Relaxed surfaces of GeMn2O6 (C2/m)

Miller indices refer to the conventional cell with roughly a = 43.4 Å, b = 2.9 Å, c = 4.6 Å, beta = 92.9°. A slab's termination, or an adsorbate's site, needn't be the most stable one. Unless it was free, the lattice is the bulk crystal's, which may come from another functional.

A (001) slab (9 Ge, 18 Mn and 54 O atoms, net moment 54 μB), relaxed in r2SCAN with the first 27 atoms held:
81
Lattice="2.8596 0 0 1.4298 21.6613 0 0 0 27.4509" pbc="T T F"
O 2.86 3.31 11.677
O 1.43 5.783 11.732
O 2.86 8.237 11.745
O 1.43 10.703 11.73
O 2.86 13.177 11.712
O 1.43 15.662 11.712
O 2.86 18.156 11.769
O 1.43 20.58 11.826
Ge 1.43 2.446 12.559
Mn 2.86 4.949 12.67
Mn 1.43 7.416 12.689
Mn 2.86 9.888 12.682
Mn 1.43 12.358 12.661
Mn 2.86 14.83 12.653
Mn 1.43 17.297 12.672
Ge 2.86 19.8 12.784
O 2.86 1.666 13.516
O 1.43 4.09 13.574
O 2.86 6.584 13.63
O 1.43 9.069 13.631
O 2.86 11.544 13.612
O 1.43 14.01 13.598
O 2.86 16.464 13.61
O 1.43 18.936 13.666
O 2.86 21.162 14.105
Ge 2.86 0.39 14.94
O 1.43 1.279 15.774
O 2.86 8.187 6.902
O 1.43 10.672 6.873
O 2.86 13.153 6.867
O 1.43 15.642 6.891
O 1.43 5.685 6.984
O 2.86 18.153 6.974
O 2.86 3.134 7.146
O 1.43 20.681 7.23
Mn 2.86 9.906 7.826
Mn 1.43 12.379 7.814
Mn 2.86 14.852 7.823
Mn 1.43 7.435 7.864
Mn 1.43 17.327 7.891
Mn 2.86 4.966 7.969
Ge 2.86 19.842 7.952
Ge 1.43 2.511 8.235
O 2.86 6.596 8.837
O 1.43 9.046 8.783
O 2.86 11.509 8.765
O 1.43 13.972 8.767
O 2.86 16.424 8.807
O 1.43 18.854 8.912
O 2.86 1.613 9.006
O 1.43 4.178 8.996
O 2.86 21.065 9.559
Ge 2.86 0.16 10.423
O 1.43 1.113 11.242
O 2.86 3.564 16.148
O 1.43 6.04 16.278
O 2.86 13.367 16.349
O 1.43 15.838 16.312
O 2.86 18.339 16.328
O 1.43 20.765 16.345
O 2.86 8.473 16.356
O 1.43 10.915 16.375
Ge 1.43 2.703 17.015
Mn 2.86 5.191 17.194
Mn 1.43 17.497 17.243
Mn 1.43 7.647 17.285
Mn 2.86 10.109 17.325
Mn 1.43 12.571 17.308
Mn 2.86 15.035 17.27
Ge 2.86 20.003 17.33
O 2.86 1.944 17.995
O 1.43 4.309 18.075
O 2.86 6.782 18.206
O 1.43 14.221 18.231
O 2.86 16.673 18.2
O 1.43 19.124 18.216
O 1.43 9.268 18.265
O 2.86 11.75 18.265
O 2.86 21.332 18.625
Ge 2.86 0.752 19.402
O 1.43 1.276 20.367

A (201) slab (9 Ge, 18 Mn and 54 O atoms, net moment 54 μB), relaxed in r2SCAN:
81
Lattice="2.8596 0 0 1.4298 22.3221 0 0 0 28.5839" pbc="T T F"
O 1.43 21.478 7.044
O 2.86 18.965 7.431
O 1.43 16.547 7.937
Ge 2.86 20.824 7.91
O 2.86 14.12 8.432
Mn 1.43 18.393 8.534
O 1.43 11.694 8.938
Mn 2.86 15.96 9.017
O 1.43 20.155 9.133
O 1.43 0.232 9.197
O 2.86 9.267 9.452
Mn 1.43 13.532 9.518
O 2.86 17.736 9.629
O 1.43 6.848 9.971
Mn 2.86 11.105 10.026
Ge 2.86 0.979 10.073
O 1.43 15.312 10.12
O 1.43 2.165 10.528
O 2.86 4.413 10.474
Mn 1.43 8.68 10.542
O 2.86 12.89 10.62
Mn 2.86 6.258 11.066
O 1.43 10.47 11.129
Ge 1.43 3.792 11.532
O 2.86 0.082 11.647
O 2.86 8.046 11.647
O 1.43 5.603 12.149
O 2.86 20.075 12.077
O 1.43 17.633 12.482
O 2.86 3.195 12.639
Ge 2.86 21.842 12.781
O 2.86 15.204 12.952
Mn 1.43 19.391 13.123
O 1.43 12.792 13.447
Mn 2.86 16.987 13.566
O 1.43 1.18 13.665
O 1.43 21.213 13.803
O 2.86 10.393 13.933
Mn 1.43 14.586 14.043
O 2.86 18.773 14.203
Ge 2.86 2.226 14.292
O 1.43 8.001 14.381
Mn 2.86 12.188 14.541
O 1.43 16.381 14.651
O 2.86 5.561 14.781
O 1.43 3.272 14.919
Mn 1.43 9.787 15.018
O 2.86 13.982 15.137
Mn 2.86 7.383 15.461
O 1.43 11.57 15.632
Ge 1.43 4.932 15.803
O 2.86 1.257 15.944
O 2.86 9.141 16.102
O 2.86 21.171 16.435
O 1.43 6.699 16.506
O 2.86 4.37 16.937
O 1.43 18.728 16.937
Ge 1.43 0.66 17.052
O 2.86 16.304 17.455
Mn 1.43 20.516 17.518
O 1.43 13.883 17.964
Mn 2.86 18.094 18.042
O 2.86 0.039 18.11
O 1.43 2.287 18.056
Ge 2.86 3.473 18.51
O 2.86 11.462 18.463
Mn 1.43 15.669 18.557
O 2.86 19.926 18.613
O 1.43 9.038 18.955
Mn 2.86 13.242 19.066
O 1.43 17.507 19.131
O 1.43 4.22 19.387
O 2.86 6.619 19.451
Mn 1.43 10.814 19.567
O 2.86 15.08 19.646
Mn 2.86 8.381 20.05
O 1.43 12.654 20.152
O 2.86 10.227 20.647
Ge 1.43 5.95 20.674
O 1.43 7.809 21.153
O 2.86 5.296 21.54

A (20-1) slab (9 Ge, 18 Mn and 54 O atoms, net moment 54 μB), relaxed in r2SCAN:
81
Lattice="2.8596 0 0 1.4298 21.9405 0 0 0 28.4151" pbc="T T F"
O 2.86 4.23 7.062
O 1.43 6.716 7.452
O 2.86 9.167 7.92
Ge 1.43 3.341 8.009
Mn 2.86 5.783 8.255
O 2.86 2.292 8.479
O 1.43 11.587 8.46
Mn 1.43 8.2 8.692
O 2.86 21.919 8.75
O 2.86 13.988 9.046
O 1.43 4.815 9.1
Mn 2.86 10.599 9.206
O 2.86 7.197 9.463
Ge 2.86 0.525 9.68
O 1.43 16.378 9.671
Mn 1.43 12.985 9.775
O 1.43 9.575 9.951
O 2.86 18.75 10.335
Mn 2.86 15.362 10.385
O 2.86 11.948 10.499
O 1.43 1.422 10.691
O 1.43 21.055 10.949
Mn 1.43 17.728 11.02
O 1.43 14.315 11.092
O 2.86 3.519 11.552
O 2.86 16.673 11.72
Ge 2.86 20.124 11.704
O 1.43 5.942 12.112
Ge 1.43 2.45 12.22
O 1.43 19.059 12.371
O 2.86 8.354 12.654
Mn 2.86 4.908 12.854
O 2.86 1.525 13.051
O 1.43 10.773 13.194
O 2.86 21.201 13.242
Mn 1.43 7.332 13.396
O 1.43 3.892 13.556
O 2.86 13.191 13.735
Mn 2.86 9.758 13.937
O 2.86 6.326 14.138
Ge 0 0 14.208
O 1.43 15.614 14.277
Mn 1.43 12.183 14.478
O 1.43 8.749 14.68
O 2.86 18.048 14.859
Mn 2.86 14.608 15.019
O 1.43 0.74 15.173
O 2.86 11.168 15.221
O 1.43 20.416 15.364
Mn 1.43 17.033 15.561
O 1.43 13.587 15.761
O 2.86 2.881 16.044
Ge 2.86 19.491 16.195
O 2.86 15.999 16.303
Ge 1.43 1.816 16.711
O 1.43 5.268 16.695
O 1.43 18.421 16.863
O 2.86 7.625 17.323
Mn 2.86 4.212 17.395
O 2.86 0.886 17.466
O 2.86 20.519 17.724
O 1.43 9.992 17.916
Mn 1.43 6.578 18.03
O 1.43 3.191 18.08
O 2.86 12.365 18.464
Mn 2.86 8.955 18.64
O 2.86 5.562 18.744
Ge 1.43 21.415 18.735
O 1.43 14.743 18.952
Mn 1.43 11.342 19.209
O 2.86 17.126 19.315
O 1.43 7.952 19.369
O 1.43 0.021 19.666
Mn 2.86 13.741 19.723
O 1.43 19.648 19.936
O 2.86 10.354 19.956
Mn 1.43 16.157 20.16
Ge 2.86 18.6 20.406
O 1.43 12.774 20.495
O 2.86 15.224 20.963
O 1.43 17.711 21.353
